Relaxed structures from a DFT study of gaseous AsH2(OSiMe3); name: (trimethylsiloxy)arsine

They can include metastable forms and fragments. An ion may have rearranged or come apart. Learned potentials proposed many of the starting structures.

The neutral form of AsH2(OSiMe3) (1 As, 3 C, 11 H, 1 O and 1 Si atoms, singlet), relaxed in ωB97X-D3(BJ):
17
pbc="F F F"
As 2.337 -1.506 0.959
H 2.652 -0.17 1.636
H 1.201 -1.774 1.952
C 0.163 1.444 0.838
Si -0.038 -0.005 -0.325
C -0.364 0.585 -2.062
C -1.431 -1.099 0.268
O 1.369 -0.884 -0.395
H 1.022 2.071 0.549
H -0.74 2.076 0.814
H 0.313 1.117 1.878
H -0.45 -0.267 -2.754
H -1.301 1.163 -2.113
H 0.455 1.23 -2.418
H -1.246 -1.48 1.285
H -2.38 -0.538 0.29
H -1.564 -1.964 -0.401

The cation of AsH2(OSiMe3) (1 As, 3 C, 11 H, 1 O and 1 Si atoms, charge +1, doublet), relaxed in ωB97X-D3(BJ):
17
pbc="F F F"
As 0.959 -0.922 -2.421
H 0.874 -2.341 -1.91
H 2.276 -0.726 -3.126
C 1.082 0.527 1.672
Si -0.092 0.268 0.274
C -1.182 1.704 -0.117
C -0.992 -1.355 0.318
O 0.988 0.146 -1.125
H 1.764 -0.327 1.801
H 1.681 1.438 1.525
H 0.512 0.648 2.609
H -1.873 1.881 0.723
H -0.593 2.623 -0.266
H -1.79 1.527 -1.017
H -1.599 -1.532 -0.586
H -1.697 -1.346 1.166
H -0.318 -2.212 0.478

The anion of AsH2(OSiMe3) (1 As, 3 C, 11 H, 1 O and 1 Si atoms, charge -1, doublet), relaxed in ωB97X-D3(BJ):
17
pbc="F F F"
As 0.904 -2.451 -1.732
H 2.361 -2.276 -2.127
H 1.24 -3.338 -0.542
C 0.543 1.574 1.452
Si 0.186 0.225 0.158
C -0.576 1.149 -1.318
C -1.243 -0.791 0.893
O 1.484 -0.623 -0.193
H 1.32 2.265 1.081
H -0.358 2.166 1.692
H 0.918 1.121 2.386
H -0.885 0.43 -2.095
H -1.459 1.745 -1.023
H 0.166 1.831 -1.767
H -0.906 -1.326 1.798
H -2.103 -0.155 1.168
H -1.591 -1.547 0.169

The neutral form of AsH(OSiMe3) (1 As, 3 C, 10 H, 1 O and 1 Si atoms, doublet), relaxed in ωB97X-D3(BJ):
16
pbc="F F F"
As 1.435 -0.008 -2.767
H 2.051 1.017 -1.799
C 1.358 -0.493 0.959
Si -0.142 -0.186 -0.109
C -0.604 1.623 -0.075
C -1.573 -1.245 0.437
O 0.195 -0.64 -1.678
H 2.22 0.109 0.631
H 1.145 -0.231 2.008
H 1.651 -1.555 0.927
H 0.225 2.26 -0.422
H -1.476 1.817 -0.719
H -0.862 1.936 0.95
H -1.864 -1.008 1.474
H -2.45 -1.083 -0.209
H -1.31 -2.313 0.392

The cation of AsH(OSiMe3) (1 As, 3 C, 10 H, 1 O and 1 Si atoms, charge +1, singlet), relaxed in ωB97X-D3(BJ):
16
pbc="F F F"
As 3.104 -0.332 -0.05
H 2.829 0.77 0.99
C -0.723 0.475 -1.766
Si -0.123 -0.121 -0.128
C -0.909 -1.671 0.488
C 0.041 1.207 1.15
O 1.542 -0.654 -0.499
H -0.145 1.338 -2.13
H -0.683 -0.323 -2.523
H -1.774 0.795 -1.671
H -0.868 -2.47 -0.268
H -1.97 -1.474 0.712
H -0.436 -2.035 1.413
H 0.489 0.85 2.091
H -0.974 1.562 1.399
H 0.602 2.085 0.792

The anion of AsH(OSiMe3) (1 As, 3 C, 10 H, 1 O and 1 Si atoms, charge -1, singlet), relaxed in ωB97X-D3(BJ):
16
pbc="F F F"
As -1.473 -1.394 2.339
H -0.278 -1.091 3.265
C 1.042 -0.792 -1.522
Si -0.035 -0.249 -0.067
C -1.537 0.624 -0.792
C 0.957 1.015 0.913
O -0.402 -1.581 0.777
H 0.503 -1.521 -2.15
H 1.965 -1.277 -1.161
H 1.329 0.065 -2.157
H -1.24 1.501 -1.394
H -2.108 -0.064 -1.437
H -2.199 0.955 0.024
H 1.252 1.871 0.28
H 1.87 0.554 1.324
H 0.354 1.384 1.758
